Relaxed structures: R-3m PdCoO2(0001) on Pm-3n W(111)

7 cells of PdCoO2(0001) on 1 of W(111), with [41-50] along [10-1]; the film is strained by −4.4% and −4.4% in the plane and +2.1% along its normal. The learned potential PET-MAD placed the film on the substrate, for up to three pairs of terminations. DFT then relaxed up to 6 Å on each side of the interface, with the rest of the substrate held and the rest of the film rigid, and the same atoms of each slab alone.

The strained slab of R-3m PdCoO2(0001) alone (14 Co, 28 O and 14 Pd atoms), relaxed in r2SCAN+rVV10:
56
Lattice="7.1235 0 0 -3.5617 6.1691 0 0 0 24" pbc="T T F"
Pd 7.113 0.001 6.96
Pd 4.569 0.882 6.96
Pd 2.025 1.763 6.96
Pd -0.519 2.644 6.96
Pd 4.06 3.526 6.96
Pd 1.516 4.407 6.96
Pd -1.028 5.288 6.96
O 4.565 0.877 9.057
O 2.021 1.758 9.057
O -0.524 2.639 9.057
O 4.056 3.521 9.057
O 1.512 4.402 9.057
O -1.032 5.284 9.057
O 3.547 6.165 9.057
Co 3.038 0.583 10.066
Co 0.494 1.464 10.066
Co 5.073 2.346 10.066
Co 2.529 3.227 10.066
Co -0.015 4.108 10.066
Co -2.559 4.989 10.066
Co 2.02 5.871 10.066
O 1.511 0.289 11.086
O 6.091 1.17 11.086
O 3.547 2.052 11.086
O 1.003 2.933 11.086
O -1.541 3.814 11.086
O 3.038 4.696 11.086
O 0.494 5.577 11.086
Pd 1.515 0.29 13.094
Pd 6.094 1.171 13.094
Pd 3.55 2.053 13.094
Pd 1.006 2.934 13.094
Pd -1.538 3.815 13.094
Pd 3.041 4.697 13.094
Pd 0.497 5.578 13.094
O 1.522 0.291 15.062
O 6.102 1.173 15.062
O 3.558 2.054 15.062
O 1.013 2.935 15.062
O -1.531 3.817 15.062
O 3.049 4.698 15.062
O 0.505 5.579 15.062
Co 4.574 0.879 16.106
Co 2.03 1.76 16.106
Co -0.514 2.641 16.106
Co 4.065 3.523 16.106
Co 1.521 4.404 16.106
Co -1.023 5.285 16.106
Co 3.556 6.167 16.106
O 3.049 0.584 17.034
O 0.505 1.466 17.034
O 5.084 2.347 17.034
O 2.54 3.228 17.034
O -0.004 4.109 17.034
O -2.548 4.991 17.034
O 2.031 5.872 17.034

The interface (14 Co, 28 O, 14 Pd and 32 W atoms), relaxed in r2SCAN+rVV10:
88
Lattice="7.1235 0 0 -3.5617 6.1691 0 0 0 35.84" pbc="T T F"
W 1.674 0.272 6.813
W 6.058 1.296 6.812
W 2.984 4.595 6.808
W 3.565 2.057 7.307
W 0.815 2.573 8.037
W -1.729 4.174 8.039
W 0.931 5.581 8.034
W 0.005 0 8.864
W 2.724 0.523 9.528
W 5.309 2.091 9.528
W 2.656 3.55 9.529
W 0.002 4.113 10.229
W 0.887 1.541 10.949
W -2.668 4.627 10.95
W 1.782 6.165 10.95
W 3.562 2.056 11.698
W -0.876 2.57 12.414
W 1.775 4.125 12.414
W -0.897 5.643 12.415
W 0.001 0 13.147
W 4.433 0.533 13.877
W 1.809 2.063 13.875
W 4.446 3.57 13.878
W 0.002 4.112 14.556
W 1.805 0.005 15.299
W 6.219 1.558 15.298
W 2.666 4.605 15.296
W 3.564 2.054 16.331
W 0.957 2.699 16.742
W -1.7 3.991 16.742
W 0.749 5.644 16.743
W -3.558 6.167 17.206
Pd 3.039 0.614 18.74
Pd 5.071 2.329 18.747
Pd 2.569 3.231 18.75
Pd 0.002 4.115 18.862
Pd 0.535 1.52 19.104
Pd -2.515 4.941 19.105
Pd 1.979 5.879 19.104
O 3.035 0.586 21.075
O 5.105 2.341 21.075
O 2.55 3.256 21.075
O 0.002 4.118 21.081
O 0.512 1.472 21.164
O -2.543 4.999 21.165
O 2.038 5.882 21.164
Co 1.537 0.301 22.142
Co 6.101 1.186 22.141
Co 3.564 2.061 22.079
Co 1.03 2.957 22.117
Co -1.517 3.807 22.118
Co 3.053 4.697 22.141
Co 0.493 5.589 22.117
O 4.564 0.89 23.135
O 2.05 1.782 23.135
O -0.495 2.652 23.142
O 4.079 3.513 23.135
O 1.519 4.42 23.142
O -1.018 5.281 23.142
O 0.002 0.005 23.159
Pd 0.006 0.005 25.141
Pd 4.585 0.886 25.141
Pd 2.041 1.768 25.141
Pd -0.503 2.649 25.141
Pd 4.076 3.53 25.141
Pd 1.532 4.412 25.141
Pd -1.012 5.293 25.141
O 0.013 0.006 27.109
O 4.592 0.888 27.109
O 2.048 1.769 27.109
O -0.496 2.65 27.109
O 4.083 3.532 27.109
O 1.539 4.413 27.109
O -1.005 5.294 27.109
Co 3.065 0.594 28.154
Co 0.52 1.475 28.154
Co 5.1 2.356 28.154
Co 2.556 3.238 28.154
Co 0.012 4.119 28.154
Co -2.532 5 28.154
Co 2.047 5.882 28.154
O 1.539 0.299 29.081
O 6.119 1.181 29.081
O 3.575 2.062 29.081
O 1.03 2.943 29.081
O -1.514 3.824 29.081
O 3.066 4.706 29.081
O 0.522 5.587 29.081

The interface (14 Co, 28 O, 14 Pd and 32 W atoms), relaxed in r2SCAN+rVV10:
88
Lattice="7.1235 0 0 -3.5617 6.1691 0 0 0 35.84" pbc="T T F"
W 1.674 0.272 6.885
W 6.058 1.296 6.884
W 2.984 4.595 6.88
W 3.565 2.057 7.379
W 0.815 2.573 8.109
W -1.729 4.174 8.111
W 0.931 5.581 8.105
W 0.005 0 8.935
W 2.724 0.523 9.599
W 5.309 2.091 9.6
W 2.656 3.55 9.601
W 0.002 4.113 10.301
W 0.887 1.541 11.021
W -2.668 4.627 11.021
W 1.782 6.165 11.022
W 3.562 2.056 11.769
W -0.871 2.574 12.491
W 1.768 4.127 12.493
W -0.895 5.637 12.492
W 0 0 13.218
W 4.442 0.538 13.938
W 1.81 2.051 13.938
W 4.434 3.574 13.94
W 0.002 4.111 14.673
W -0.865 1.549 15.399
W 2.649 4.646 15.398
W -1.787 6.138 15.398
W 3.561 2.055 16.281
W 1.05 2.635 16.772
W -1.8 3.937 16.772
W 0.749 5.761 16.772
W -3.56 6.165 17.353
O 3.562 2.056 18.675
O 1.013 2.942 18.732
O -1.52 3.82 18.734
O 0.506 5.575 18.733
O 1.456 0.263 18.881
O 6.167 1.128 18.88
O 3.062 4.775 18.881
Co 4.57 0.885 19.821
Co 2.043 1.768 19.821
Co 4.072 3.514 19.822
Co -0.497 2.641 19.859
Co 1.522 4.417 19.859
Co -1.026 5.278 19.86
Co 3.561 6.168 20.018
O 3.042 0.595 20.834
O 5.088 2.336 20.834
O 2.556 3.237 20.834
O 0.537 1.518 20.903
O 0 4.112 20.854
O -2.515 4.943 20.904
O 1.977 5.874 20.903
Pd 3.047 0.589 22.869
Pd 0.515 1.481 22.895
Pd 5.089 2.341 22.869
Pd 2.551 3.233 22.869
Pd 0 4.111 22.877
Pd -2.534 4.98 22.895
Pd 2.02 5.871 22.895
O 3.054 0.584 24.878
O 0.509 1.465 24.878
O 5.089 2.347 24.878
O 2.545 3.228 24.878
O 0.001 4.109 24.878
O -2.544 4.99 24.878
O 2.036 5.872 24.878
Co 1.526 0.29 25.897
Co 6.106 1.171 25.897
Co 3.562 2.053 25.897
Co 1.018 2.934 25.897
Co -1.526 3.815 25.897
Co 3.053 4.697 25.897
Co 0.509 5.578 25.897
O 4.581 0.878 26.893
O 2.037 1.759 26.893
O -0.508 2.64 26.893
O 4.072 3.521 26.893
O 1.528 4.403 26.893
O -1.016 5.284 26.893
O 3.563 6.165 26.893
Pd 0.021 0.003 29.013
Pd 4.6 0.884 29.013
Pd 2.056 1.765 29.013
Pd -0.488 2.647 29.013
Pd 4.091 3.528 29.013
Pd 1.547 4.409 29.013
Pd -0.997 5.29 29.013

The strained slab of R-3m PdCoO2(0001) alone (14 Co, 28 O and 14 Pd atoms), relaxed in r2SCAN+rVV10:
56
Lattice="7.1235 0 0 -3.5617 6.1691 0 0 0 24" pbc="T T F"
O 1.523 0.294 6.927
O 6.102 1.175 6.927
O 3.558 2.057 6.927
O 1.014 2.938 6.927
O -1.53 3.819 6.927
O 3.049 4.701 6.927
O 0.505 5.582 6.927
Co 7.12 0.001 7.862
Co 4.575 0.882 7.863
Co 2.031 1.763 7.862
Co -0.513 2.644 7.863
Co 4.067 3.526 7.862
Co 1.523 4.407 7.862
Co -1.022 5.288 7.862
O 3.049 0.588 8.914
O 0.505 1.469 8.914
O 5.084 2.35 8.914
O 2.54 3.232 8.914
O -0.004 4.113 8.914
O -2.548 4.994 8.914
O 2.031 5.875 8.914
Pd 3.048 0.585 10.896
Pd 0.503 1.466 10.896
Pd 5.083 2.348 10.896
Pd 2.539 3.229 10.896
Pd -0.005 4.11 10.896
Pd -2.55 4.991 10.896
Pd 2.03 5.873 10.896
O 3.045 0.584 12.902
O 0.501 1.465 12.902
O 5.08 2.346 12.902
O 2.536 3.228 12.902
O -0.008 4.109 12.902
O -2.552 4.99 12.902
O 2.027 5.871 12.902
Co 1.518 0.29 13.921
Co 6.097 1.171 13.921
Co 3.553 2.052 13.921
Co 1.009 2.934 13.921
Co -1.535 3.815 13.921
Co 3.044 4.696 13.921
Co 0.5 5.578 13.921
O 4.572 0.877 14.917
O 2.028 1.759 14.917
O -0.516 2.64 14.917
O 4.064 3.521 14.917
O 1.519 4.402 14.917
O -1.025 5.284 14.917
O 3.555 6.165 14.917
Pd 0.012 0.002 17.037
Pd 4.591 0.884 17.037
Pd 2.047 1.765 17.037
Pd -0.497 2.646 17.037
Pd 4.083 3.527 17.037
Pd 1.539 4.409 17.037
Pd -1.006 5.29 17.037
